Relaxed point defects in InCuS2 (Pna21)

Each is one defect in a periodic cell, named by the atoms that it adds and removes. Nearby atoms may have rearranged, and its site needn't be the most stable one. Unless it was free, the lattice is the bulk crystal's, which may come from another functional.

Cu in place of one S atom (Cu17In16S31, charge -3), loosely relaxed in r2SCAN:
64
Lattice="-6.7688 -7.797 6.4313 6.7688 -7.797 6.4313 -6.7688 7.797 6.4313" pbc="T T T"
S 0.409 -2.758 2.343
In -0.423 -0.35 3.244
S -3.914 0.881 5.503
S -0.495 -4.728 5.551
S -4.034 -2.819 5.673
S -0.66 -1.133 5.765
Cu -6.28 -3.153 6.348
In 0.531 -6.826 6.419
In 4.032 -4.899 6.378
Cu -2.853 -0.974 6.429
In -2.896 2.946 6.444
In -6.014 -7.041 6.534
In -2.838 -4.88 6.456
Cu 0.595 -2.91 6.471
In -6.208 0.959 6.484
Cu -6.272 4.914 6.481
S -6.173 -4.041 8.463
S 3.94 -8.598 8.71
S -2.933 -0.792 8.708
S -2.911 -8.627 8.774
S 0.551 -3.015 8.761
S 0.554 -6.72 8.925
Cu -5.838 -6.213 8.86
S 3.864 -4.998 8.895
S -2.766 -4.757 8.943
S -6.145 1.355 8.895
S -2.758 2.922 8.916
In -4.086 -10.68 9.646
In 2.91 -10.629 9.626
Cu 2.73 -6.879 9.63
In -4.432 -2.657 9.617
In -0.627 -0.964 9.566
Cu -3.977 1.066 9.61
In -0.579 -8.81 9.659
Cu -0.594 -4.837 9.651
In -6.854 -1.08 9.686
Cu -7.328 3.162 9.673
Cu -3.473 -6.691 9.802
Cu -7.664 -4.945 9.906
S -0.527 -12.75 11.789
S -10.487 0.9 11.765
S -0.471 -4.783 11.948
S -3.931 0.878 11.931
S -3.824 -6.935 12.017
S -0.706 -1.143 11.995
S -3.986 -10.622 12.143
S -7.312 -4.728 12.1
S -10.827 -2.779 12.144
S -4.041 -2.821 12.126
S -0.56 -8.961 12.166
S -7.461 -1.058 12.245
In -6.221 -6.884 12.798
In -2.781 -4.805 12.834
Cu -2.848 -0.976 12.846
Cu -2.755 -8.82 12.923
Cu -6.193 -2.835 12.913
Cu -9.662 -0.919 12.897
S -2.599 -8.718 15.201
S -6.213 -3.023 15.205
S -6.03 -6.772 15.286
S -2.724 -4.914 15.312
Cu -3.768 -6.876 15.927
Cu -7.29 -4.944 15.963
In -3.893 -10.622 16.067

Cu in place of one S atom (Cu17In16S31, charge -2, atomic moments summing to 0.7 μB), loosely relaxed in r2SCAN:
64
Lattice="-6.7688 -7.797 6.4313 6.7688 -7.797 6.4313 -6.7688 7.797 6.4313" pbc="T T T"
In -0.317 -0.584 3.156
S -3.903 0.89 5.508
S -0.529 -4.74 5.562
S -4.027 -2.806 5.671
S -0.67 -1.095 5.696
Cu -6.288 -3.1 6.288
In 0.535 -6.813 6.439
In 3.963 -4.862 6.389
Cu 0.552 -2.89 6.442
Cu -2.848 -0.969 6.432
In -2.879 2.962 6.417
In -6.229 -6.893 6.492
In -2.852 -4.864 6.497
In -6.194 0.967 6.503
Cu -6.259 4.901 6.467
S -5.988 -4.166 8.314
S 4.007 -8.607 8.722
S 0.544 -3.01 8.736
S -2.948 -0.823 8.713
S -2.906 -8.627 8.776
S -6.316 4.887 8.763
S 0.629 -6.733 8.94
Cu -5.877 -6.294 8.926
S 3.909 -4.95 8.901
S -6.153 1.256 8.933
S -2.742 2.887 8.89
S -2.689 -4.78 8.979
In -4.027 -10.706 9.644
In 2.923 -10.626 9.627
Cu 2.817 -6.869 9.636
In -4.396 -2.72 9.629
In -0.64 -0.975 9.57
Cu -3.967 1.048 9.622
In -0.567 -8.787 9.666
Cu -0.521 -4.864 9.66
In -6.894 -1.156 9.682
Cu -7.36 3.047 9.695
Cu -3.468 -6.699 9.819
Cu -7.579 -4.666 9.814
S -0.596 -12.678 11.752
S -10.652 0.914 11.899
S -3.93 0.889 11.941
S -3.819 -6.926 12.031
S -0.473 -4.785 11.962
S -7.298 -4.7 12.026
S -0.695 -1.136 12.021
S -4.016 -10.586 12.141
S -10.824 -2.77 12.142
S -4.049 -2.813 12.146
S -0.583 -8.93 12.174
S -7.478 -1.018 12.234
In -6.215 -6.859 12.766
In -2.783 -4.803 12.865
Cu -6.219 -2.807 12.91
Cu -2.848 -0.966 12.855
Cu -9.669 -0.907 12.895
Cu -2.772 -8.804 12.962
S -2.637 -8.677 15.241
S -6.201 -2.998 15.2
S -6.071 -6.779 15.263
S -2.758 -4.946 15.35
Cu -7.268 -4.93 15.92
Cu -3.855 -6.872 16.034
In -3.923 -10.596 16.072

Cu in place of one In atom (Cu17In15S32, charge -2), loosely relaxed in r2SCAN:
64
Lattice="-6.7688 -7.797 6.4313 6.7688 -7.797 6.4313 -6.7688 7.797 6.4313" pbc="T T T"
In -0.526 -0.856 3.142
S -0.537 -4.771 5.542
S -3.871 0.864 5.528
S -4.009 -2.835 5.716
S -0.631 -1.078 5.657
Cu -6.198 -6.826 6.447
In 0.594 -6.801 6.421
In -2.902 -4.993 6.398
In 4.107 -4.886 6.392
Cu -6.235 -2.983 6.424
Cu 0.54 -2.913 6.438
Cu -2.809 -1 6.445
In -6.19 0.976 6.419
In -2.789 2.938 6.424
Cu -6.229 4.969 6.435
S -2.898 -8.667 8.737
S 3.878 -8.682 8.733
S -6.283 -3.016 8.74
S 0.477 -2.989 8.74
S -2.869 -0.87 8.742
S -6.286 4.78 8.743
S -6.128 -6.7 8.754
S 0.631 -6.719 8.923
S -2.75 -4.982 8.916
S 4.024 -4.972 8.911
S -6.136 1.085 8.918
S -2.733 2.834 8.919
In -0.594 -8.775 9.642
Cu -4.017 -6.808 9.632
Cu -7.283 -4.938 9.628
In -3.96 -2.931 9.623
In -3.983 -10.723 9.651
In 2.814 -10.723 9.664
Cu 2.843 -6.82 9.652
Cu -0.551 -4.861 9.656
In -7.36 -0.967 9.652
Cu -3.928 0.985 9.658
Cu -7.333 2.93 9.673
In -0.574 -0.933 9.779
S -3.875 -6.921 11.94
S -7.252 -4.78 11.938
S -0.389 -12.692 12.002
S -0.479 -4.744 11.96
S -10.825 0.85 12.001
S -3.872 0.872 11.96
S -4.018 -10.654 12.144
S -0.627 -8.882 12.139
S -10.784 -2.828 12.125
S -4.019 -2.807 12.125
S -7.418 -1.058 12.146
S -0.56 -0.939 12.202
In -2.804 -4.857 12.849
Cu -9.649 -0.918 12.85
Cu -2.842 -8.788 12.866
In -6.189 -6.851 12.862
Cu -6.222 -2.913 12.87
Cu -2.754 -0.981 12.855
S -2.898 -8.663 15.17
S -6.271 -3.031 15.174
S -6.128 -6.713 15.333
S -2.759 -4.985 15.345
In -3.978 -10.739 16.061
Cu -3.939 -6.817 16.164
Cu -7.312 -4.884 16.164

Cu in place of one In atom (Cu17In15S32, charge -1, atomic moments summing to 0.9 μB), relaxed in r2SCAN:
64
Lattice="-6.7688 -7.797 6.4313 6.7688 -7.797 6.4313 -6.7688 7.797 6.4313" pbc="T T T"
In -0.54 -0.871 3.15
S -0.527 -4.77 5.54
S -3.871 0.87 5.53
S -4.008 -2.824 5.718
S -0.623 -1.077 5.659
Cu -6.187 -6.834 6.441
In 0.595 -6.803 6.424
In -2.879 -4.961 6.409
In 4.102 -4.905 6.401
Cu -6.239 -2.98 6.411
Cu 0.549 -2.913 6.437
Cu -2.803 -0.99 6.442
In -6.191 0.975 6.423
In -2.792 2.942 6.43
Cu -6.237 4.962 6.439
S -2.909 -8.667 8.736
S 3.875 -8.679 8.733
S -6.281 -3.017 8.737
S 0.479 -2.993 8.743
S -2.865 -0.869 8.743
S -6.286 4.777 8.748
S -6.127 -6.712 8.755
S 0.633 -6.72 8.925
S -2.746 -4.978 8.921
S 4.033 -4.977 8.914
S -6.134 1.083 8.919
S -2.733 2.834 8.926
In -0.596 -8.77 9.635
Cu -4.011 -6.806 9.623
Cu -7.276 -4.937 9.627
In -3.959 -2.926 9.626
In -7.362 -0.965 9.647
In -3.984 -10.727 9.657
In 2.811 -10.722 9.661
Cu 2.843 -6.819 9.652
Cu -0.546 -4.864 9.657
Cu -3.929 0.983 9.654
Cu -7.334 2.924 9.669
In -0.572 -0.936 9.76
S -3.876 -6.919 11.938
S -7.255 -4.776 11.939
S -0.366 -12.709 12.002
S -0.488 -4.742 11.962
S -10.82 0.875 11.995
S -3.869 0.866 11.957
S -0.632 -8.892 12.137
S -10.793 -2.818 12.125
S -4.025 -2.805 12.128
S -7.434 -1.051 12.145
S -4 -10.665 12.153
S -0.565 -0.939 12.201
Cu -2.757 -0.985 12.849
Cu -9.66 -0.91 12.846
Cu -2.845 -8.784 12.862
In -6.189 -6.846 12.859
In -2.812 -4.857 12.858
Cu -6.228 -2.906 12.868
S -2.902 -8.663 15.171
S -6.279 -3.031 15.176
S -6.129 -6.711 15.332
S -2.762 -4.986 15.351
In -3.976 -10.741 16.059
Cu -3.945 -6.828 16.159
Cu -7.311 -4.893 16.169

In in place of one S atom (Cu16In17S31, charge +1), loosely relaxed in r2SCAN:
64
Lattice="-6.7688 -7.797 6.4313 6.7688 -7.797 6.4313 -6.7688 7.797 6.4313" pbc="T T T"
In -0.568 -0.961 3.422
S -0.45 -4.775 5.505
S -3.882 0.857 5.503
S -4.034 -2.841 5.694
S -0.71 -1.188 5.899
In -6.084 -6.639 6.3
In -2.778 -4.898 6.316
In 0.602 -6.836 6.407
In 4 -4.86 6.378
Cu -6.245 -2.921 6.386
In -6.187 0.991 6.41
In -2.846 2.92 6.418
Cu -6.244 4.925 6.442
Cu 0.587 -2.968 6.498
Cu -2.916 -0.993 6.482
S -2.888 -8.675 8.705
S 3.933 -8.666 8.74
S -6.256 -3.014 8.688
S -6.309 4.794 8.737
S 0.468 -3.053 8.781
S -2.905 -0.82 8.767
S 0.632 -6.721 8.898
S 4.005 -4.996 8.903
S -2.745 -4.923 8.853
S -6.139 1.089 8.903
S -2.779 2.83 8.891
In -5.909 -6.461 9.078
In -4.008 -10.74 9.636
In 2.823 -10.691 9.63
In -0.548 -8.78 9.624
Cu 2.816 -6.869 9.632
In -7.38 -0.927 9.627
Cu -7.302 2.93 9.636
Cu -0.583 -4.915 9.666
In -3.941 -2.866 9.656
In -0.574 -0.942 9.657
Cu -3.968 1.017 9.684
Cu -3.401 -6.802 9.844
Cu -7.531 -4.464 9.812
S -0.54 -12.464 11.782
S -10.548 0.855 11.797
S -3.852 -6.923 12.025
S -7.253 -4.76 12.013
S -0.483 -4.738 11.951
S -3.856 0.863 11.969
S -4.033 -10.623 12.123
S -0.627 -8.848 12.111
S -10.794 -2.816 12.139
S -3.993 -2.787 12.132
S -7.398 -1.079 12.108
S -0.569 -0.987 12.133
Cu -2.806 -8.826 12.846
In -6.233 -6.917 12.842
Cu -9.597 -0.967 12.831
In -2.779 -4.815 12.878
Cu -6.18 -2.872 12.854
Cu -2.751 -0.987 12.877
S -2.897 -8.708 15.124
S -6.247 -3.004 15.125
S -6.122 -6.704 15.309
S -2.735 -4.951 15.342
Cu -7.339 -4.861 15.946
Cu -3.916 -6.818 15.963
In -3.993 -10.729 16.087

In in place of one S atom (Cu16In17S31, charge +3), relaxed in r2SCAN:
64
Lattice="-6.7688 -7.797 6.4313 6.7688 -7.797 6.4313 -6.7688 7.797 6.4313" pbc="T T T"
In -0.579 -1.011 3.26
S -0.463 -4.745 5.526
S -3.85 0.894 5.541
S -3.945 -2.787 5.703
S -0.621 -1.062 5.741
Cu -6.176 -2.917 5.87
In -6.145 -6.917 6.424
In 0.59 -6.809 6.43
In -2.75 -4.874 6.44
In 3.876 -4.866 6.397
In -6.156 1.001 6.448
Cu 0.564 -2.897 6.461
Cu -2.79 -0.928 6.482
In -2.809 2.953 6.481
Cu -6.221 4.885 6.451
In -6.515 -3.373 8.458
S 3.898 -8.632 8.744
S -6.263 4.767 8.74
S -2.891 -8.66 8.755
S 0.47 -3.012 8.75
S -2.918 -0.872 8.752
S -6.099 -6.725 8.934
S 0.687 -6.686 8.932
S -2.65 -5.054 8.932
S 3.976 -4.91 8.912
S -6.131 1.108 8.948
S -2.737 2.823 8.97
In 2.838 -10.708 9.609
In -0.572 -8.724 9.614
Cu -3.944 0.981 9.633
In -3.958 -10.716 9.666
Cu -3.908 -6.809 9.661
Cu 2.869 -6.797 9.679
Cu -0.504 -4.895 9.686
In -3.848 -3.003 9.654
In -0.606 -0.962 9.662
In -7.464 -0.865 9.673
Cu -7.3 2.944 9.658
Cu -7.583 -5.319 9.855
S -3.874 0.858 11.947
S -0.511 -12.621 12.012
S -3.855 -6.915 11.963
S -7.251 -4.76 11.998
S -0.478 -4.762 11.974
S -10.617 0.883 11.96
S -0.649 -8.842 12.14
S -3.996 -2.811 12.138
S -0.651 -1.097 12.149
S -4.027 -10.589 12.151
S -10.792 -2.803 12.18
S -7.427 -1.052 12.157
Cu -6.184 -2.858 12.85
Cu -2.844 -8.761 12.896
In -6.143 -6.836 12.894
In -2.787 -4.862 12.878
Cu -9.608 -0.978 12.902
Cu -2.836 -0.972 12.886
S -2.992 -8.597 15.158
S -6.26 -3.004 15.169
S -6.149 -6.704 15.389
S -2.733 -4.972 15.367
In -4.023 -10.65 16.134
Cu -3.984 -6.765 16.105
Cu -7.307 -4.846 16.098

In in place of one S atom (Cu16In17S31, charge -1), loosely relaxed in r2SCAN:
64
Lattice="-6.7688 -7.797 6.4313 6.7688 -7.797 6.4313 -6.7688 7.797 6.4313" pbc="T T T"
In -0.48 -0.746 3.176
S -0.477 -4.791 5.506
S -3.878 0.844 5.508
S -4.046 -2.872 5.708
S -0.712 -1.191 5.771
In -2.818 -4.953 6.337
In 0.616 -6.812 6.429
In 4.027 -4.876 6.362
Cu -6.27 -2.965 6.366
Cu 0.565 -2.95 6.446
In -6.187 0.961 6.409
Cu -6.236 4.933 6.441
Cu -2.882 -1.031 6.464
In -2.88 2.915 6.467
In -6.185 -6.852 6.596
S -2.908 -8.65 8.706
S 3.885 -8.721 8.697
S 0.569 -3.029 8.731
S -6.335 -2.836 8.677
S -6.317 4.794 8.719
S -2.542 -4.863 8.84
S -2.943 -0.897 8.75
S 0.669 -6.745 8.918
S 4.026 -5.013 8.89
S -6.117 1.16 8.893
S -2.795 2.833 8.936
In -5.77 -6.134 9.291
In -4.049 -10.719 9.63
In 2.814 -10.704 9.648
In -0.576 -8.785 9.612
Cu 2.871 -6.893 9.641
In -4.014 -2.988 9.613
In -0.59 -0.971 9.58
Cu -7.341 2.975 9.648
Cu -0.42 -4.874 9.674
In -7.385 -0.805 9.658
Cu -3.944 0.965 9.669
Cu -7.6 -4.305 9.84
Cu -3.272 -6.74 9.863
S -0.497 -12.583 11.842
S -10.645 0.836 11.83
S -0.462 -4.761 11.954
S -7.332 -4.715 12.045
S -0.648 -1.087 12.027
S -3.86 0.849 11.956
S -4.018 -10.635 12.123
S -0.623 -8.878 12.098
S -3.773 -6.95 12.056
S -10.794 -2.813 12.142
S -4.038 -2.85 12.101
S -7.385 -1.052 12.13
In -6.235 -6.92 12.699
Cu -2.8 -1.037 12.84
Cu -9.594 -0.947 12.82
Cu -2.784 -8.857 12.896
In -2.765 -4.828 12.885
Cu -6.2 -2.889 12.881
S -2.9 -8.672 15.16
S -6.174 -6.724 15.209
S -6.278 -3.036 15.159
S -2.768 -4.98 15.357
Cu -4.014 -6.814 15.995
Cu -7.348 -4.912 16.005
In -3.922 -10.731 16.096

In in place of one S atom (Cu16In17S31, charge -3), loosely relaxed in r2SCAN:
64
Lattice="-6.7688 -7.797 6.4313 6.7688 -7.797 6.4313 -6.7688 7.797 6.4313" pbc="T T T"
In -0.308 -0.623 3.108
S -0.484 -4.762 5.488
S -3.866 0.806 5.546
S -0.687 -1.154 5.713
S -4.052 -2.921 5.789
In 4.038 -4.897 6.367
Cu -6.316 -2.933 6.377
Cu 0.557 -2.919 6.441
In -6.198 0.968 6.413
In 0.599 -6.76 6.472
In -2.797 -5.011 6.458
Cu -2.838 -1.081 6.5
In -2.88 2.894 6.477
Cu -6.243 4.941 6.454
In -6.146 -6.796 6.645
S -6.729 -2.746 8.632
S -2.983 -8.837 8.654
S 4.02 -8.753 8.734
S 0.576 -2.99 8.735
S -6.349 4.772 8.73
S -2.205 -5.429 8.805
S -2.891 -0.846 8.768
S 0.868 -6.803 8.943
S 3.976 -5.07 8.881
S -6.132 1.154 8.899
S -2.799 2.766 8.942
In -5.597 -5.822 9.279
In -4.058 -3.213 9.278
In -4.091 -10.842 9.637
In -0.651 -8.672 9.564
In -0.603 -0.926 9.608
Cu -7.393 2.952 9.637
In 2.808 -10.668 9.698
Cu 2.995 -6.989 9.691
Cu -0.206 -4.892 9.69
In -7.523 -0.735 9.676
Cu -3.973 0.921 9.701
Cu -3.289 -7.016 9.921
Cu -7.72 -4.287 9.902
S -0.502 -12.57 11.827
S -10.652 0.84 11.817
S -0.454 -4.754 11.957
S -4.017 -2.787 12.026
S -3.881 0.85 11.973
S -4.01 -10.653 12.13
S -0.648 -8.839 12.057
S -3.805 -6.927 12.081
S -7.33 -4.674 12.073
S -10.809 -2.853 12.115
S -0.612 -1.035 12.062
S -7.397 -1.002 12.151
In -6.256 -6.895 12.72
In -2.811 -4.732 12.834
Cu -9.624 -0.978 12.773
Cu -2.796 -8.835 12.901
Cu -6.128 -2.825 12.89
Cu -2.795 -1.039 12.886
S -3.044 -8.575 15.148
S -6.217 -6.655 15.216
S -6.302 -2.947 15.162
S -2.801 -4.955 15.315
Cu -4.08 -6.713 16.005
Cu -7.364 -4.815 15.992
In -3.879 -10.726 16.057

In in place of one S atom (Cu16In17S31, charge +2, atomic moments summing to 0.8 μB), loosely relaxed in r2SCAN:
64
Lattice="-6.7688 -7.797 6.4313 6.7688 -7.797 6.4313 -6.7688 7.797 6.4313" pbc="T T T"
In -0.564 -1.016 3.269
S -0.457 -4.748 5.521
S -3.849 0.893 5.547
S -3.94 -2.795 5.697
S -0.617 -1.057 5.748
In -6.148 -6.903 6.437
In 0.588 -6.82 6.418
In 3.881 -4.868 6.408
In -2.742 -4.879 6.455
Cu 0.562 -2.901 6.466
Cu -2.794 -0.931 6.494
In -6.153 0.993 6.466
In -2.808 2.956 6.475
Cu -6.215 4.886 6.455
In -6.498 -3.315 8.492
S 3.921 -8.624 8.746
S -6.261 4.76 8.744
S -2.899 -8.671 8.752
S 0.475 -3.012 8.756
S -2.92 -0.902 8.767
S -6.094 -6.735 8.942
S 0.711 -6.708 8.92
S -2.579 -5.098 8.925
S 3.969 -4.906 8.916
S -6.136 1.082 8.953
S -2.753 2.814 8.961
In 2.838 -10.691 9.603
In -0.581 -8.716 9.607
In -3.868 -3.084 9.615
In -7.521 -0.902 9.627
Cu -3.941 0.968 9.644
In -3.957 -10.726 9.665
Cu -3.901 -6.804 9.672
Cu 2.88 -6.797 9.689
Cu -0.452 -4.905 9.702
In -0.617 -0.963 9.66
Cu -7.298 2.925 9.655
Cu -7.583 -5.324 9.839
S -0.513 -12.61 12.018
S -3.859 -6.907 11.967
S -7.253 -4.759 11.986
S -0.466 -4.768 11.984
S -10.626 0.891 11.963
S -3.867 0.858 11.954
S -4.025 -10.594 12.149
S -0.655 -8.834 12.129
S -3.987 -2.816 12.124
S -7.426 -1.05 12.139
S -10.787 -2.801 12.174
S -0.64 -1.089 12.153
Cu 0.595 -10.704 12.291
Cu -6.18 -2.858 12.839
Cu -2.849 -8.765 12.901
In -6.143 -6.825 12.904
In -2.784 -4.85 12.872
Cu -9.602 -0.973 12.895
Cu -2.831 -0.983 12.886
S -3.069 -8.552 15.158
S -6.26 -2.992 15.159
S -6.189 -6.678 15.393
S -2.734 -4.956 15.364
In -4.018 -10.633 16.126
Cu -4.019 -6.714 16.117
Cu -7.327 -4.81 16.105

In in place of one S atom (Cu16In17S31, charge -2, atomic moments summing to 0.7 μB), loosely relaxed in r2SCAN:
64
Lattice="-6.7688 -7.797 6.4313 6.7688 -7.797 6.4313 -6.7688 7.797 6.4313" pbc="T T T"
In -0.411 -0.668 3.189
S -0.45 -4.767 5.481
S -3.86 0.804 5.543
S -4.051 -2.906 5.735
S -0.7 -1.181 5.766
Cu -6.299 -2.943 6.349
In 0.616 -6.793 6.427
In -2.776 -4.976 6.366
In 4.027 -4.885 6.363
In -6.182 0.972 6.409
Cu -6.236 4.955 6.446
Cu 0.583 -2.934 6.454
Cu -2.86 -1.082 6.516
In -2.877 2.901 6.462
In -6.149 -6.794 6.632
S -6.549 -2.747 8.625
S -2.905 -8.749 8.666
S 3.949 -8.719 8.738
S 0.567 -3.003 8.742
S -6.324 4.829 8.727
S -2.381 -5.074 8.805
S -2.981 -1.011 8.798
S 0.751 -6.771 8.913
S 3.977 -5.036 8.878
S -6.112 1.176 8.891
S -2.807 2.769 8.932
In -5.687 -5.984 9.328
In -4.051 -10.783 9.623
In -0.581 -8.754 9.589
In -4.147 -3.242 9.598
In -0.645 -0.958 9.593
In -7.475 -0.74 9.643
Cu -7.344 2.989 9.627
In 2.821 -10.692 9.661
Cu 2.91 -6.929 9.681
Cu -0.309 -4.886 9.681
Cu -3.943 0.876 9.665
Cu -3.224 -6.872 9.843
Cu -7.687 -4.26 9.839
S -0.502 -12.578 11.834
S -10.65 0.847 11.823
S -3.778 -6.934 12.029
S -7.336 -4.685 12.031
S -0.446 -4.745 11.958
S -3.858 0.846 11.957
S -4.004 -10.639 12.118
S -0.635 -8.848 12.073
S -10.799 -2.835 12.129
S -7.39 -1.03 12.124
S -0.606 -1.032 12.052
S -3.999 -2.802 12.161
In -6.24 -6.901 12.687
Cu -9.609 -0.962 12.78
Cu -2.794 -8.837 12.887
In -2.772 -4.799 12.873
Cu -6.177 -2.863 12.879
Cu -2.755 -0.999 12.877
S -2.999 -8.606 15.141
S -6.22 -6.704 15.197
S -6.283 -3.02 15.164
S -2.772 -4.977 15.349
Cu -4.074 -6.756 16.002
Cu -7.372 -4.877 16
In -3.913 -10.714 16.076

In in place of one Cu atom (Cu15In17S32, charge +2), relaxed in r2SCAN:
64
Lattice="-6.7688 -7.797 6.4313 6.7688 -7.797 6.4313 -6.7688 7.797 6.4313" pbc="T T T"
In -0.581 -0.974 3.23
S -0.467 -4.77 5.511
S -3.87 0.882 5.519
S -3.847 -2.818 5.645
S -0.628 -1.076 5.713
In 0.597 -6.832 6.424
In -6.205 -2.92 6.421
Cu 0.549 -2.915 6.443
In -2.791 2.948 6.425
Cu -6.228 4.885 6.44
In -6.133 -6.959 6.474
In -2.723 -4.964 6.47
In 3.84 -4.881 6.463
Cu -2.788 -0.909 6.468
In -6.136 1.095 6.462
S -2.93 -8.659 8.731
S 3.885 -8.635 8.734
S 0.481 -3.026 8.727
S -2.892 -0.857 8.745
S -6.29 4.779 8.728
S -6.134 -6.718 8.933
S 0.649 -6.703 8.915
S -2.748 -4.995 8.945
S 4.014 -4.965 8.929
S -6.28 -3.014 8.904
S -6.119 1.088 8.939
S -2.77 2.823 8.912
In 2.829 -10.718 9.511
In -0.604 -8.737 9.518
In -3.987 -10.731 9.633
Cu -0.544 -4.877 9.649
In -0.565 -0.961 9.63
Cu -3.952 -6.815 9.674
Cu 2.833 -6.803 9.663
Cu -7.358 -4.935 9.692
In -3.857 -2.917 9.704
In -7.433 -0.86 9.701
Cu -3.928 0.988 9.663
Cu -7.307 2.928 9.654
S -0.572 -12.713 11.908
S -0.509 -4.746 11.934
S -3.87 0.845 11.945
S -10.637 0.867 11.928
S -3.881 -6.926 11.956
S -7.255 -4.772 11.962
S -4.033 -10.609 12.126
S -0.71 -8.73 12.082
S -10.804 -2.82 12.149
S -0.659 -1.096 12.12
S -4.031 -2.828 12.167
S -7.416 -1.078 12.163
Cu -2.894 -8.774 12.891
In -6.185 -6.829 12.865
In -2.803 -4.882 12.867
Cu -6.229 -2.921 12.879
Cu -9.617 -0.985 12.873
Cu -2.833 -0.994 12.882
S -2.924 -8.679 15.17
S -6.292 -3.039 15.185
S -6.123 -6.715 15.35
S -2.729 -4.987 15.356
Cu -7.351 -4.9 16.021
In -4.001 -10.735 16.101
Cu -3.935 -6.809 16.073

In in place of one Cu atom (Cu15In17S32, charge +1, atomic moments summing to 0.7 μB), relaxed in r2SCAN:
64
Lattice="-6.7688 -7.797 6.4313 6.7688 -7.797 6.4313 -6.7688 7.797 6.4313" pbc="T T T"
In -0.588 -0.969 3.236
S -0.443 -4.789 5.513
S -3.883 0.876 5.526
S -3.708 -2.815 5.594
S -0.612 -1.068 5.717
In 0.6 -6.847 6.426
In -2.716 -4.942 6.449
In -6.193 -2.906 6.392
Cu 0.549 -2.922 6.442
In -6.17 1.084 6.439
In -2.811 2.942 6.426
In -6.165 -6.946 6.461
In 3.856 -4.914 6.453
Cu -2.777 -0.899 6.473
Cu -6.201 4.889 6.461
S -2.936 -8.664 8.721
S 3.886 -8.624 8.73
S 0.48 -3.018 8.725
S -2.894 -0.86 8.748
S -6.289 4.779 8.742
S -6.133 -6.72 8.929
S 0.647 -6.695 8.909
S -2.746 -4.983 8.933
S 4.01 -4.967 8.927
S -6.126 1.079 8.925
S -2.78 2.827 8.906
S -6.282 -3.013 9
In 2.853 -10.723 9.526
In -0.612 -8.718 9.542
In -3.984 -10.727 9.644
In -0.57 -0.952 9.636
Cu -3.945 -6.812 9.662
Cu 2.823 -6.801 9.67
Cu -7.362 -4.947 9.701
Cu -0.547 -4.87 9.651
In -3.885 -2.916 9.715
In -7.412 -0.885 9.713
Cu -3.938 0.989 9.661
Cu -7.308 2.918 9.658
S -0.629 -12.803 11.871
S -3.894 -6.917 11.945
S -0.492 -4.712 11.936
S -3.881 0.817 11.94
S -10.647 0.873 11.942
S -0.794 -8.627 12.046
S -7.275 -4.771 11.979
S -4.032 -10.628 12.137
S -10.797 -2.816 12.14
S -0.645 -1.123 12.12
S -4.019 -2.834 12.189
S -7.426 -1.079 12.181
Cu -2.929 -8.777 12.901
In -6.185 -6.819 12.863
In -2.785 -4.892 12.853
Cu -6.227 -2.923 12.881
Cu -9.623 -0.977 12.869
Cu -2.811 -0.997 12.883
S -2.915 -8.675 15.177
S -6.282 -3.022 15.195
S -6.115 -6.714 15.346
S -2.722 -5 15.336
Cu -7.349 -4.897 16.008
In -3.995 -10.732 16.091
Cu -3.933 -6.806 16.085
